Relaxed structures: Pnma BaCO3(001) on I-42d CuInS2(101)

2 cells of BaCO3(001) on 2 of CuInS2(101), with [010] along [010]; the film is strained by +3.3% and −1.2% in the plane and −1.2% along its normal. The learned potential PET-MAD placed the film on the substrate, for up to three pairs of terminations. DFT then relaxed up to 6 Å on each side of the interface, with the rest of the substrate held and the rest of the film rigid, and the same atoms of each slab alone.

The interface (20 Ba, 20 C, 20 Cu, 20 In, 60 O and 40 S atoms), relaxed in r2SCAN+rVV10:
180
Lattice="5.4971 0 0 0 12.3887 0 0 0 60.48" pbc="T T F"
S 1.465 2.058 7.186
S 4.213 8.253 7.186
Cu 5.491 0.662 7.823
Cu 2.743 6.857 7.823
Cu 0.31 3.42 8.474
Cu 3.058 9.614 8.474
S 1.242 5.568 8.653
S 3.99 11.762 8.653
In 2.645 1.441 9.234
In 5.393 7.635 9.234
S 4.224 3.237 10.018
S 1.476 9.432 10.018
In 2.75 5.154 10.602
In 0.001 11.348 10.602
S 1.394 0.859 11.341
S 4.143 7.053 11.341
Cu 0.013 2.629 11.824
Cu 2.761 8.823 11.824
S 1.215 4.486 12.436
S 3.963 10.68 12.436
Cu 2.748 0.145 13.052
Cu 0 6.339 13.052
S 4.123 1.927 13.525
S 1.374 8.122 13.525
In 2.748 3.852 14.283
In 0 10.046 14.283
S 4.282 5.705 14.899
S 1.534 11.899 14.899
In 0 1.364 15.515
In 2.748 7.559 15.515
S 1.374 3.289 16.274
S 4.123 9.483 16.274
Cu 0 5.071 16.747
Cu 2.748 11.266 16.747
S 3.963 0.73 17.362
S 1.215 6.925 17.362
Cu 2.748 2.584 17.978
Cu 0 8.778 17.978
S 4.123 4.367 18.451
S 1.374 10.561 18.451
In 0 0.097 19.21
In 2.748 6.291 19.21
S 1.534 1.95 19.826
S 4.282 8.144 19.826
In 0 3.803 20.441
In 2.748 9.998 20.441
S 1.374 5.728 21.2
S 4.123 11.922 21.2
Cu 2.748 1.316 21.673
Cu 0 7.51 21.673
S 3.963 3.17 22.289
S 1.215 9.364 22.289
Cu 2.748 5.023 22.904
Cu 0 11.217 22.904
S 1.374 0.611 23.377
S 4.123 6.806 23.377
In 0 2.536 24.136
In 2.748 8.73 24.136
S 1.534 4.389 24.752
S 4.282 10.584 24.752
In 2.748 0.048 25.368
In 0 6.243 25.368
S 4.12 1.986 26.12
S 1.357 8.171 26.122
Cu 2.728 3.753 26.637
Cu 5.486 9.966 26.638
S 3.943 5.629 27.208
S 1.203 11.831 27.201
Cu 0.015 1.32 27.824
Cu 2.613 7.408 27.924
S 3.967 9.273 28.228
S 1.422 3.042 28.394
In 5.423 4.917 29.067
In 2.776 11.35 29.088
In 0.503 8.871 29.501
S 4.25 0.788 29.665
S 1.507 6.701 29.802
In 2.751 2.644 30.483
S 1.402 10.555 30.932
S 4.368 4.29 31.151
O 1.896 1.851 32.263
Ba 5.095 0.402 32.723
O 2.212 7.865 32.881
Ba 4.985 6.89 32.991
C 2.222 1.965 33.564
O 3.425 2.153 33.899
O 1.125 5.008 33.898
O 1.117 11.169 33.939
O 3.346 11.388 33.951
O 3.35 5.234 34.101
C 2.226 8.01 34.136
O 1.272 1.796 34.397
C 2.205 4.931 34.589
C 2.238 11.165 34.562
O 1.117 7.998 34.829
O 3.347 8.118 34.791
Ba 4.97 3.758 35.652
O 2.145 4.535 35.83
Ba 4.978 9.98 35.758
O 2.249 10.94 35.837
Ba 2.209 0.814 37.193
Ba 2.235 6.963 37.157
O 4.968 5.974 37.286
O 4.97 12.235 37.289
O 0.596 2.826 38.061
O 3.846 2.831 38.06
O 0.596 9.02 38.061
O 3.846 9.025 38.06
C 4.97 5.925 38.57
C 4.97 12.12 38.57
C 4.969 2.828 38.712
C 4.969 9.022 38.712
O 0.596 5.922 39.222
O 3.847 5.927 39.223
O 0.596 12.116 39.222
O 3.847 12.122 39.223
O 4.969 2.873 40.003
O 4.969 9.068 40.003
Ba 2.22 3.862 40.089
Ba 2.22 10.057 40.089
Ba 4.971 0.684 41.601
Ba 4.971 6.879 41.601
O 2.221 1.674 41.688
O 2.221 7.869 41.688
O 1.099 4.815 42.464
O 3.345 4.82 42.465
O 1.099 11.009 42.464
O 3.345 11.015 42.465
C 2.221 1.721 42.978
C 2.221 7.915 42.978
C 2.222 4.818 43.117
C 2.222 11.012 43.117
O 1.097 1.719 43.631
O 3.344 1.725 43.63
O 1.097 7.914 43.631
O 3.344 7.919 43.63
O 2.222 4.773 44.408
O 2.222 10.968 44.408
Ba 4.972 3.783 44.496
Ba 4.972 9.978 44.496
Ba 2.221 0.766 46.007
Ba 2.221 6.961 46.007
O 4.97 5.972 46.093
O 4.97 12.166 46.093
O 0.596 2.826 46.874
O 3.846 2.831 46.873
O 0.596 9.02 46.874
O 3.846 9.025 46.873
C 4.97 5.925 47.383
C 4.97 12.12 47.383
C 4.969 2.828 47.525
C 4.969 9.022 47.525
O 0.596 5.922 48.035
O 3.847 5.927 48.036
O 0.596 12.116 48.035
O 3.847 12.122 48.036
O 4.968 2.891 48.809
O 4.968 9.085 48.809
Ba 2.221 3.871 48.923
Ba 2.221 10.066 48.923
Ba 4.971 0.687 50.388
Ba 4.971 6.881 50.388
O 2.217 1.636 50.455
O 2.217 7.83 50.455
O 1.107 4.857 51.351
O 3.341 4.861 51.356
O 1.107 11.051 51.351
O 3.341 11.056 51.356
C 2.22 1.765 51.746
C 2.22 7.959 51.746
C 2.223 4.799 52.024
C 2.223 10.993 52.024
O 1.095 1.819 52.371
O 3.346 1.828 52.365
O 1.095 8.013 52.371
O 3.346 8.022 52.365
Ba 4.974 3.708 53.118
Ba 4.974 9.903 53.118
O 2.221 4.621 53.279
O 2.221 10.815 53.279

The strained slab of Pnma BaCO3(001) alone (20 Ba, 20 C and 60 O atoms), relaxed in r2SCAN+rVV10:
100
Lattice="5.4971 0 0 0 12.3887 0 0 0 33.6" pbc="T T F"
O 2.217 1.533 6.581
O 2.217 7.727 6.581
Ba 4.966 0.615 6.73
Ba 4.966 6.809 6.73
O 1.09 4.91 7.468
O 3.343 4.911 7.47
O 1.09 11.104 7.469
O 3.343 11.105 7.47
C 2.217 1.697 7.84
C 2.217 7.891 7.84
C 2.216 4.857 8.092
C 2.216 11.052 8.092
O 1.099 1.751 8.51
O 3.335 1.752 8.509
O 1.099 7.945 8.51
O 3.335 7.946 8.509
O 2.216 4.737 9.385
O 2.215 10.931 9.385
Ba 4.965 3.783 9.453
Ba 4.965 9.978 9.453
Ba 2.216 0.771 10.926
Ba 2.216 6.965 10.926
O 4.965 5.984 11.038
O 4.965 12.178 11.037
O 0.59 2.821 11.812
O 3.841 2.826 11.812
O 0.59 9.015 11.812
O 3.841 9.021 11.812
C 4.965 5.92 12.322
C 4.965 12.115 12.322
C 4.964 2.823 12.464
C 4.964 9.018 12.464
O 0.591 5.917 12.974
O 3.842 5.923 12.975
O 0.591 12.111 12.974
O 3.842 12.117 12.975
O 4.964 2.868 13.754
Ba 2.215 3.857 13.841
O 4.964 9.063 13.754
Ba 2.215 10.052 13.841
Ba 4.965 0.679 15.353
O 2.215 1.669 15.44
Ba 4.965 6.874 15.353
O 2.215 7.864 15.44
O 1.093 4.81 16.216
O 3.34 4.816 16.216
O 1.093 11.004 16.216
O 3.34 11.01 16.216
C 2.215 1.716 16.73
C 2.215 7.911 16.73
C 2.217 4.813 16.869
C 2.217 11.008 16.869
O 1.092 1.715 17.382
O 3.338 1.72 17.382
O 1.092 7.909 17.382
O 3.338 7.914 17.382
Ba 4.967 3.779 18.248
O 2.216 4.769 18.159
Ba 4.967 9.973 18.248
O 2.216 10.963 18.159
Ba 2.216 0.762 19.759
O 4.965 5.967 19.845
Ba 2.216 6.956 19.759
O 4.965 12.161 19.845
O 0.59 2.821 20.625
O 3.841 2.826 20.625
O 0.59 9.015 20.625
O 3.841 9.021 20.625
C 4.965 5.92 21.135
C 4.965 12.115 21.135
C 4.964 2.823 21.277
C 4.964 9.018 21.277
O 0.591 5.917 21.787
O 3.842 5.923 21.788
O 0.591 12.111 21.787
O 3.842 12.117 21.788
O 4.963 2.886 22.561
O 4.963 9.08 22.561
Ba 2.216 3.866 22.674
Ba 2.216 10.061 22.674
Ba 4.965 0.682 24.14
Ba 4.965 6.876 24.14
O 2.212 1.631 24.207
O 2.212 7.825 24.207
O 1.102 4.852 25.103
O 3.336 4.856 25.108
O 1.102 11.046 25.103
O 3.336 11.051 25.108
C 2.214 1.76 25.498
C 2.214 7.954 25.498
C 2.218 4.794 25.775
C 2.218 10.989 25.775
O 1.09 1.814 26.123
O 3.341 1.823 26.117
O 1.09 8.008 26.123
O 3.341 8.018 26.117
Ba 4.969 3.704 26.87
Ba 4.969 9.898 26.87
O 2.216 4.616 27.03
O 2.216 10.81 27.03

The interface (20 Ba, 20 C, 20 Cu, 20 In, 60 O and 40 S atoms), relaxed in r2SCAN+rVV10:
180
Lattice="5.4971 0 0 0 12.3887 0 0 0 60.48" pbc="T T F"
S 1.353 5.666 7.343
S 4.101 11.86 7.343
S 4.359 3.288 8.544
S 1.611 9.483 8.544
In 3.139 1.217 8.627
In 0.39 7.411 8.627
In 2.766 5.019 9.208
In 0.017 11.214 9.208
S 1.266 0.827 10.125
S 4.014 7.021 10.125
Cu 5.394 2.672 10.483
Cu 2.646 8.867 10.483
S 1.237 4.461 11.127
S 3.985 10.655 11.127
Cu 2.767 0.115 11.729
Cu 0.018 6.309 11.729
S 4.109 1.922 12.239
S 1.361 8.117 12.239
In 2.748 3.852 12.987
In 0 10.046 12.987
S 4.282 5.705 13.603
S 1.534 11.899 13.603
In 0 1.364 14.219
In 2.748 7.559 14.219
S 1.374 3.289 14.977
S 4.123 9.483 14.977
Cu 0 5.071 15.45
Cu 2.748 11.266 15.45
S 3.963 0.73 16.066
S 1.215 6.925 16.066
Cu 2.748 2.584 16.682
Cu 0 8.778 16.682
S 4.123 4.367 17.155
S 1.374 10.561 17.155
In 0 0.097 17.913
In 2.748 6.291 17.913
S 1.534 1.95 18.529
S 4.282 8.144 18.529
In 0 3.803 19.145
In 2.748 9.998 19.145
S 1.374 5.728 19.904
S 4.123 11.922 19.904
Cu 2.748 1.316 20.376
Cu 0 7.51 20.376
S 3.963 3.17 20.992
S 1.215 9.364 20.992
Cu 2.748 5.023 21.608
Cu 0 11.217 21.608
S 1.374 0.611 22.081
S 4.123 6.806 22.081
In 0 2.536 22.84
In 2.748 8.73 22.84
S 1.534 4.389 23.455
S 4.282 10.584 23.455
In 2.748 0.048 24.071
In 0 6.243 24.071
S 4.123 1.972 24.83
S 1.374 8.167 24.83
Cu 2.748 3.755 25.303
Cu 0 9.95 25.303
S 3.963 5.609 25.919
S 1.215 11.803 25.919
Cu 5.494 1.258 26.531
Cu 2.772 7.487 26.534
S 1.386 3.043 26.979
S 4.127 9.265 27.022
In 0.037 4.963 27.724
In 2.695 11.127 27.811
S 1.438 6.894 28.313
S 4.261 0.623 28.363
In 2.761 2.523 28.982
In 5.318 8.653 29.143
Cu 3.12 6.383 29.646
Cu 0.406 0.349 29.828
S 4.233 4.407 29.79
S 1.248 10.626 29.815
S 1.584 1.844 30.946
S 3.82 8.046 30.962
Cu 5.479 3.318 31.309
Cu 1.998 9.224 31.413
Ba 3.268 11.838 32.676
Ba 3.373 5.551 32.846
O 0.676 6.328 32.785
O 0.458 12.367 32.81
O 5.047 3.438 33.297
O 1.666 9.609 33.328
O 4.907 9.78 33.472
O 1.767 3.607 33.633
C 0.49 0.294 34.036
C 0.645 6.567 34.027
C 0.549 9.71 34.023
C 0.587 3.51 34.099
O 1.629 0.43 34.653
O 4.882 0.427 34.71
O 1.744 6.662 34.721
O 5.008 6.657 34.669
O 0.672 9.719 35.31
O 0.38 3.473 35.368
Ba 3.345 8.689 35.502
Ba 3.293 2.436 35.553
Ba 0.568 5.644 37.039
Ba 0.564 11.817 37.039
O 3.311 4.641 37.133
O 3.316 10.844 37.134
O 2.19 1.501 37.908
O 4.437 1.496 37.908
O 2.19 7.695 37.908
O 4.437 7.69 37.908
C 3.314 4.595 38.418
C 3.314 10.79 38.418
C 3.313 1.498 38.56
C 3.313 7.692 38.56
O 2.191 4.597 39.071
O 4.438 4.592 39.07
O 2.191 10.791 39.071
O 4.438 10.786 39.07
O 3.313 1.543 39.85
Ba 0.564 2.532 39.937
O 3.313 7.737 39.85
Ba 0.564 8.726 39.937
Ba 3.315 5.548 41.449
Ba 3.315 11.743 41.449
O 0.565 0.344 41.535
O 0.565 6.538 41.535
O 1.69 3.49 42.312
O 4.94 3.485 42.312
O 1.69 9.684 42.312
O 4.94 9.679 42.312
C 0.565 0.391 42.826
C 0.565 6.585 42.826
C 0.567 3.488 42.965
C 0.567 9.682 42.965
O 1.688 0.395 43.478
O 4.939 0.389 43.478
O 1.688 6.589 43.478
O 4.939 6.584 43.478
Ba 3.316 2.453 44.344
O 0.566 3.443 44.255
Ba 3.316 8.648 44.344
O 0.566 9.637 44.255
O 3.314 4.642 45.941
Ba 0.566 5.631 45.854
O 3.314 10.836 45.941
Ba 0.566 11.825 45.854
O 2.19 1.501 46.721
O 4.437 1.496 46.721
O 2.19 7.695 46.721
O 4.437 7.69 46.721
C 3.314 4.595 47.231
C 3.314 10.79 47.231
C 3.313 1.498 47.373
C 3.313 7.692 47.373
O 2.191 4.597 47.884
O 4.438 4.592 47.883
O 2.191 10.791 47.884
O 4.438 10.786 47.883
O 3.313 1.56 48.657
O 3.313 7.755 48.657
Ba 0.565 2.541 48.77
Ba 0.565 8.735 48.77
Ba 3.315 5.551 50.235
Ba 3.315 11.745 50.235
O 0.562 0.306 50.303
O 0.562 6.5 50.303
O 1.685 3.531 51.203
O 4.949 3.527 51.199
O 1.685 9.725 51.203
O 4.949 9.721 51.199
C 0.564 0.435 51.594
C 0.564 6.629 51.594
C 0.568 3.469 51.871
C 0.568 9.663 51.871
O 1.69 0.498 52.213
O 4.937 0.489 52.219
O 1.69 6.692 52.213
O 4.937 6.683 52.219
Ba 3.319 2.378 52.966
Ba 3.319 8.572 52.966
O 0.565 3.29 53.126
O 0.565 9.485 53.126
